Relaxed structures: Pm-3m TmAu(100) on Pnma TiSi(110)

6 cells of TmAu(100) on 2 of TiSi(110), with [011] along [001]; the film is strained by +0.5% and +0.0% in the plane and −0.2% along its normal. The learned potential PET-MAD placed the film on the substrate, for up to three pairs of terminations. DFT then relaxed up to 6 Å on each side of the interface, with the rest of the substrate held and the rest of the film rigid, and the same atoms of each slab alone.

The interface (24 Au, 32 Si, 32 Ti and 24 Tm atoms), relaxed in r2SCAN+rVV10:
112
Lattice="4.9881 0 0 0 14.8865 0 0 0 40.32" pbc="T T F"
Si 1.836 0.611 7.006
Si 1.836 8.054 7.006
Ti 4.349 0.014 7.623
Ti 4.349 7.457 7.623
Ti 0.602 2.746 8.124
Ti 0.602 10.189 8.124
Si 3.133 2.145 8.207
Si 3.133 9.588 8.207
Si 0.633 5.261 8.477
Si 0.633 12.705 8.477
Ti 3.092 4.509 9.135
Ti 3.092 11.953 9.135
Ti 1.853 7.362 9.534
Ti 1.853 14.805 9.534
Si 4.268 6.593 9.954
Si 4.268 14.037 9.954
Si 1.816 2.371 10.258
Si 1.816 9.814 10.258
Ti 4.36 1.622 10.632
Ti 4.36 9.065 10.632
Ti 0.645 4.509 11.073
Ti 0.645 11.952 11.073
Si 3.232 3.751 11.54
Si 3.232 11.195 11.54
Si 0.725 6.955 11.806
Si 0.725 14.399 11.806
Ti 3.129 6.202 12.226
Ti 3.129 13.646 12.226
Ti 1.855 1.627 12.678
Ti 1.855 9.07 12.678
Si 4.266 0.879 13.095
Si 4.266 8.322 13.095
Si 1.772 4.101 13.374
Si 1.772 11.544 13.374
Ti 4.349 3.353 13.792
Ti 4.349 10.796 13.792
Ti 0.634 6.23 14.252
Ti 0.635 13.673 14.275
Si 3.221 5.472 14.691
Si 3.219 12.919 14.698
Si 0.748 8.693 14.942
Si 0.709 1.25 14.977
Ti 3.124 0.5 15.413
Ti 3.157 7.947 15.401
Ti 1.816 3.401 15.874
Ti 1.888 10.818 15.87
Si 4.25 2.659 16.224
Si 4.334 10.082 16.213
Si 1.768 5.903 16.491
Si 1.781 13.304 16.534
Ti 4.325 5.122 17.004
Ti 4.348 12.527 17.009
Ti 0.605 7.96 17.386
Ti 0.556 0.489 17.464
Si 3.138 7.239 18.011
Si 3.057 14.725 18.021
Si 0.567 2.924 18.238
Ti 2.947 2.347 18.332
Ti 3.086 9.719 18.271
Si 0.609 10.37 18.271
Ti 1.721 5.182 18.807
Ti 2.076 12.334 18.822
Si 4.718 13.68 19.375
Si 4.147 4.258 19.535
Tm 4.586 1.5 20.701
Tm 4.242 6.678 20.673
Tm 1.714 8.97 20.724
Tm 4.388 11.369 20.779
Tm 2.074 14.203 20.865
Tm 1.886 3.872 21.183
Au 1.769 6.55 22.382
Au 1.905 11.552 22.408
Au 4.315 8.966 22.554
Au 4.468 13.914 22.637
Au 1.889 1.489 22.737
Au 4.38 3.993 22.762
Tm 1.854 8.996 24.239
Tm 4.388 1.513 24.312
Tm 4.341 6.527 24.267
Tm 4.381 11.431 24.292
Tm 1.918 13.884 24.331
Tm 1.879 4.058 24.425
Au 1.883 1.532 26.055
Au 4.377 4.013 26.055
Au 1.883 6.494 26.055
Au 4.377 8.975 26.055
Au 1.883 11.456 26.055
Au 4.377 13.937 26.055
Tm 4.377 1.532 27.805
Tm 1.883 4.013 27.805
Tm 4.377 6.494 27.805
Tm 1.883 8.975 27.805
Tm 4.377 11.456 27.805
Tm 1.883 13.937 27.805
Au 1.881 1.535 29.595
Au 4.376 4.016 29.595
Au 1.881 6.497 29.595
Au 4.376 8.978 29.595
Au 1.881 11.459 29.595
Au 4.376 13.94 29.595
Tm 4.373 1.528 31.447
Tm 1.879 4.01 31.447
Tm 4.373 6.491 31.447
Tm 1.879 8.972 31.447
Tm 4.373 11.453 31.447
Tm 1.879 13.934 31.447
Au 1.876 1.53 33.048
Au 4.37 4.011 33.048
Au 1.876 6.492 33.048
Au 4.37 8.973 33.048
Au 1.876 11.455 33.048
Au 4.37 13.936 33.048

The strained slab of Pm-3m TmAu(100) alone (24 Au and 24 Tm atoms), relaxed in r2SCAN+rVV10:
48
Lattice="4.9881 0 0 0 14.8865 0 0 0 25.6" pbc="T T F"
Tm 4.38 1.529 6.878
Tm 1.886 4.01 6.878
Tm 4.38 6.491 6.878
Tm 1.886 8.972 6.878
Tm 4.38 11.453 6.878
Tm 1.886 13.934 6.878
Au 1.886 1.529 8.347
Au 4.38 4.01 8.347
Au 1.886 6.491 8.347
Au 4.38 8.972 8.347
Au 1.886 11.454 8.347
Au 4.38 13.935 8.347
Tm 4.38 1.529 10.272
Tm 1.886 4.01 10.272
Tm 4.38 6.491 10.272
Tm 1.886 8.972 10.272
Tm 4.38 11.453 10.272
Tm 1.886 13.934 10.272
Au 1.886 1.529 11.994
Au 4.38 4.01 11.994
Au 1.886 6.491 11.994
Au 4.38 8.972 11.994
Au 1.886 11.453 11.994
Au 4.38 13.934 11.994
Tm 4.38 1.529 13.744
Tm 1.886 4.01 13.744
Tm 4.38 6.491 13.744
Tm 1.886 8.972 13.744
Tm 4.38 11.453 13.744
Tm 1.886 13.934 13.744
Au 1.884 1.532 15.534
Au 4.378 4.013 15.534
Au 1.884 6.494 15.534
Au 4.378 8.975 15.534
Au 1.884 11.456 15.534
Au 4.378 13.937 15.534
Tm 4.375 1.525 17.386
Tm 1.881 4.006 17.386
Tm 4.375 6.488 17.386
Tm 1.881 8.969 17.386
Tm 4.375 11.45 17.386
Tm 1.881 13.931 17.386
Au 1.878 1.527 18.987
Au 4.372 4.008 18.987
Au 1.878 6.489 18.987
Au 4.372 8.97 18.987
Au 1.878 11.451 18.987
Au 4.372 13.933 18.987

The interface (24 Au, 32 Si, 32 Ti and 24 Tm atoms), relaxed in r2SCAN+rVV10:
112
Lattice="4.9881 0 0 0 14.8865 0 0 0 40.32" pbc="T T F"
Si 4.44 4.837 7.14
Ti 1.946 5.649 7.069
Si 4.44 12.28 7.14
Ti 1.946 13.092 7.069
Si 1.782 0.674 7.364
Si 1.782 8.117 7.364
Ti 4.365 7.326 8.018
Ti 4.365 14.769 8.018
Ti 0.637 2.788 8.445
Ti 0.637 10.232 8.445
Si 3.182 2.089 8.615
Si 3.182 9.532 8.615
Si 0.682 5.229 9.128
Si 0.682 12.672 9.128
Ti 3.116 4.489 9.502
Ti 3.116 11.932 9.502
Ti 1.85 7.371 9.947
Ti 1.85 14.814 9.947
Si 4.242 6.614 10.41
Si 4.242 14.057 10.41
Si 1.804 2.362 10.643
Si 1.804 9.805 10.643
Ti 4.354 1.622 11.048
Ti 4.354 9.065 11.048
Ti 0.635 4.475 11.555
Ti 0.635 11.918 11.555
Si 3.214 3.738 11.951
Si 3.214 11.181 11.951
Si 0.722 6.939 12.221
Si 0.722 14.382 12.221
Ti 3.133 6.191 12.638
Ti 3.133 13.634 12.638
Ti 1.855 1.627 13.109
Ti 1.855 9.07 13.109
Si 4.276 0.871 13.532
Si 4.263 8.319 13.524
Si 1.779 4.1 13.796
Si 1.774 11.541 13.836
Ti 4.365 3.352 14.204
Ti 4.342 10.802 14.207
Ti 0.631 6.218 14.71
Ti 0.62 13.66 14.732
Si 3.178 5.484 15.09
Si 3.186 12.918 15.162
Si 0.729 8.711 15.341
Si 0.754 1.233 15.387
Ti 3.163 0.491 15.846
Ti 3.128 7.914 15.85
Ti 1.93 3.365 16.216
Ti 1.827 10.842 16.342
Si 4.365 2.653 16.643
Si 4.256 10.085 16.643
Si 1.823 5.76 17.107
Si 1.735 13.314 17.105
Ti 4.384 5.121 17.243
Ti 4.293 12.528 17.453
Ti 0.611 7.961 17.68
Ti 0.683 0.686 17.904
Si 3.233 14.695 18.356
Si 3.252 7.069 18.496
Si 0.812 3.349 18.553
Si 0.523 10.373 18.633
Ti 2.943 9.534 18.685
Ti 3.248 2.296 18.781
Tm 1.755 12.601 19.953
Tm 3.644 4.928 20.548
Tm 1.153 7.507 20.65
Tm 3.879 0.018 21.02
Tm 1.136 2.371 21.059
Tm 4.33 10.396 21.145
Au 1.791 9.87 22.257
Au 3.613 2.684 22.43
Au 1.231 5.059 22.399
Au 3.676 7.516 22.386
Au 1.368 14.694 22.466
Au 3.52 12.568 22.694
Tm 1.109 12.346 24.133
Tm 3.702 5.077 24.175
Tm 1.192 7.556 24.154
Tm 3.7 0.105 24.333
Tm 1.182 2.567 24.306
Tm 3.714 9.951 24.378
Au 1.188 0.072 25.988
Au 3.682 2.553 25.988
Au 1.188 5.034 25.988
Au 3.682 7.515 25.988
Au 1.188 9.996 25.988
Au 3.682 12.477 25.988
Tm 3.682 0.072 27.739
Tm 1.188 2.553 27.739
Tm 3.682 5.034 27.739
Tm 1.188 7.515 27.739
Tm 3.682 9.996 27.739
Tm 1.188 12.477 27.739
Au 1.187 0.075 29.529
Au 3.681 2.556 29.529
Au 1.187 5.037 29.529
Au 3.681 7.518 29.529
Au 1.187 9.999 29.529
Au 3.681 12.48 29.529
Tm 3.678 0.068 31.381
Tm 1.184 2.549 31.381
Tm 3.678 5.03 31.381
Tm 1.184 7.511 31.381
Tm 3.678 9.992 31.381
Tm 1.184 12.474 31.381
Au 1.181 0.07 32.982
Au 3.675 2.551 32.982
Au 1.181 5.032 32.982
Au 3.675 7.513 32.982
Au 1.181 9.994 32.982
Au 3.675 12.475 32.982

The interface (24 Au, 32 Si, 32 Ti and 24 Tm atoms), relaxed in r2SCAN+rVV10:
112
Lattice="4.9881 0 0 0 14.8865 0 0 0 40.32" pbc="T T F"
Ti 1.946 5.649 7.388
Ti 1.946 13.092 7.388
Si 4.44 4.837 7.459
Si 4.44 12.28 7.459
Si 1.782 0.674 7.684
Si 1.782 8.117 7.684
Ti 4.365 7.326 8.338
Ti 4.365 14.769 8.338
Ti 0.637 2.788 8.764
Ti 0.637 10.232 8.764
Si 3.182 2.089 8.934
Si 3.182 9.532 8.934
Si 0.682 5.229 9.447
Si 0.682 12.672 9.447
Ti 3.116 4.489 9.821
Ti 3.116 11.932 9.821
Ti 1.85 7.371 10.266
Ti 1.85 14.814 10.266
Si 4.242 6.614 10.729
Si 4.242 14.057 10.729
Si 1.804 2.362 10.963
Si 1.804 9.805 10.963
Ti 4.354 1.622 11.367
Ti 4.354 9.065 11.367
Ti 0.635 4.475 11.873
Ti 0.635 11.918 11.873
Si 3.214 3.738 12.27
Si 3.214 11.181 12.27
Si 0.722 6.939 12.54
Si 0.722 14.382 12.54
Ti 3.133 6.191 12.957
Ti 3.133 13.634 12.957
Ti 1.855 1.627 13.428
Ti 1.855 9.07 13.428
Si 4.269 8.322 13.839
Si 4.266 0.872 13.85
Si 1.774 4.089 14.144
Si 1.789 11.55 14.126
Ti 4.345 3.349 14.522
Ti 4.367 10.802 14.52
Ti 0.61 6.21 15.016
Ti 0.645 13.664 15.042
Si 3.193 5.468 15.448
Si 3.204 12.928 15.444
Si 0.728 1.246 15.694
Si 0.748 8.673 15.682
Ti 3.131 0.492 16.171
Ti 3.15 7.935 16.15
Ti 1.845 3.388 16.629
Ti 1.92 10.804 16.563
Si 4.351 10.098 16.93
Si 4.289 2.648 16.956
Si 1.743 5.853 17.331
Si 1.832 13.224 17.422
Ti 4.303 5.08 17.73
Ti 4.38 12.532 17.688
Ti 0.661 0.535 18.124
Ti 0.544 7.976 18.121
Si 3.096 7.238 18.703
Si 3.245 14.617 18.79
Si 0.785 10.524 18.866
Ti 2.95 2.27 18.976
Si 0.464 2.993 19.017
Ti 3.205 9.718 19.043
Au 1.994 4.783 19.72
Au 4.278 11.69 20.481
Au 1.589 13.8 20.527
Au 4.512 6.426 20.565
Au 4.58 1.192 20.726
Au 1.519 8.604 20.711
Tm 4.41 3.866 21.816
Tm 1.754 11.29 22.008
Tm 1.969 1.359 22.197
Tm 1.904 6.239 22.217
Tm 4.158 8.851 22.216
Tm 4.207 13.777 22.273
Au 4.442 1.516 23.829
Au 4.391 6.321 23.846
Au 1.739 3.785 23.878
Au 1.68 8.829 23.885
Au 4.346 11.27 23.911
Au 1.716 13.721 23.925
Tm 1.794 1.361 25.626
Tm 4.288 3.842 25.626
Tm 1.794 6.323 25.626
Tm 4.288 8.804 25.626
Tm 1.794 11.285 25.626
Tm 4.288 13.766 25.626
Au 4.288 1.361 27.377
Au 1.794 3.842 27.377
Au 4.288 6.323 27.377
Au 1.794 8.804 27.377
Au 4.288 11.285 27.377
Au 1.794 13.766 27.377
Tm 1.796 1.36 29.193
Tm 4.29 3.841 29.193
Tm 1.796 6.322 29.193
Tm 4.29 8.803 29.193
Tm 1.796 11.284 29.193
Tm 4.29 13.765 29.193
Au 4.286 1.361 31.108
Au 1.792 3.842 31.108
Au 4.286 6.323 31.108
Au 1.792 8.804 31.108
Au 4.286 11.286 31.108
Au 1.792 13.767 31.108
Tm 1.796 1.361 32.755
Tm 4.29 3.842 32.755
Tm 1.796 6.324 32.755
Tm 4.29 8.805 32.755
Tm 1.796 11.286 32.755
Tm 4.29 13.767 32.755

The strained slab of Pm-3m TmAu(100) alone (24 Au and 24 Tm atoms), relaxed in r2SCAN+rVV10:
48
Lattice="4.9881 0 0 0 14.8865 0 0 0 25.6" pbc="T T F"
Au 4.294 1.375 6.835
Au 1.8 3.856 6.835
Au 4.294 6.337 6.835
Au 1.8 8.818 6.835
Au 4.294 11.299 6.835
Au 1.8 13.78 6.835
Tm 1.801 1.375 8.329
Tm 4.295 3.856 8.329
Tm 1.801 6.337 8.329
Tm 4.295 8.818 8.329
Tm 1.801 11.299 8.329
Tm 4.295 13.78 8.329
Au 4.295 1.375 10.197
Au 1.801 3.857 10.197
Au 4.295 6.338 10.197
Au 1.801 8.819 10.197
Au 4.295 11.3 10.197
Au 1.801 13.781 10.197
Tm 1.802 1.375 11.856
Tm 4.296 3.856 11.856
Tm 1.802 6.338 11.856
Tm 4.296 8.819 11.856
Tm 1.802 11.3 11.856
Tm 4.296 13.781 11.856
Au 4.296 1.375 13.606
Au 1.802 3.856 13.606
Au 4.296 6.338 13.606
Au 1.802 8.819 13.606
Au 4.296 11.3 13.606
Au 1.802 13.781 13.606
Tm 1.803 1.374 15.423
Tm 4.297 3.855 15.423
Tm 1.803 6.336 15.423
Tm 4.297 8.817 15.423
Tm 1.803 11.298 15.423
Tm 4.297 13.779 15.423
Au 4.294 1.375 17.338
Au 1.8 3.857 17.338
Au 4.294 6.338 17.338
Au 1.8 8.819 17.338
Au 4.294 11.3 17.338
Au 1.8 13.781 17.338
Tm 1.803 1.376 18.985
Tm 4.297 3.857 18.985
Tm 1.803 6.338 18.985
Tm 4.297 8.819 18.985
Tm 1.803 11.3 18.985
Tm 4.297 13.781 18.985
